Relaxed structures from a DFT study of Ni2Zn11 (I-43m)

They can include metastable forms and reference structures, such as a clean host or a free molecule. Learned potentials proposed many of the starting structures, and made any amorphous part.

A crystal (Ni2Zn11), relaxed in rev-vdW-DF2:
{"group": "I-43m", "cell": {"a": 8.905}, "sites": [["Ni", "8c", 0.1718, 0.1718, 0.1718], ["Zn", "8c", 0.1046, 0.1046, 0.8954], ["Zn", "12e", 0, 0, 0.3558], ["Zn", "24g", 0.045, 0.3065, 0.6935]]}
